Relaxed crystal structures

CuHg2BS4 (I-4), relaxed in r2SCAN+rVV10:
{"group": "I-4", "cell": {"a": 5.475, "c": 10.118}, "sites": [["Cu", "2a", 0, 0, 0], ["Hg", "2b", 0, 0, 0.5], ["Hg", "2c", 0, 0.5, 0.25], ["B", "2d", 0, 0.5, 0.75], ["S", "8g", 0.1787, 0.279, 0.8641]]}

AgHgCdAlS4 (I-4), relaxed in r2SCAN+rVV10:
{"group": "I-4", "cell": {"a": 5.801, "c": 10.969}, "sites": [["Ag", "2a", 0, 0, 0], ["Al", "2b", 0, 0, 0.5], ["Hg", "2c", 0, 0.5, 0.25], ["Cd", "2d", 0, 0.5, 0.75], ["S", "8g", 0.2302, 0.2265, 0.3855]]}

AgHg2AlS4 (I-4), relaxed in r2SCAN+rVV10:
{"group": "I-4", "cell": {"a": 5.687, "c": 11.467}, "sites": [["Hg", "2a", 0, 0, 0], ["Al", "2b", 0, 0, 0.5], ["Hg", "2c", 0, 0.5, 0.25], ["Ag", "2d", 0, 0.5, 0.75], ["S", "8g", 0.2289, 0.2248, 0.3838]]}
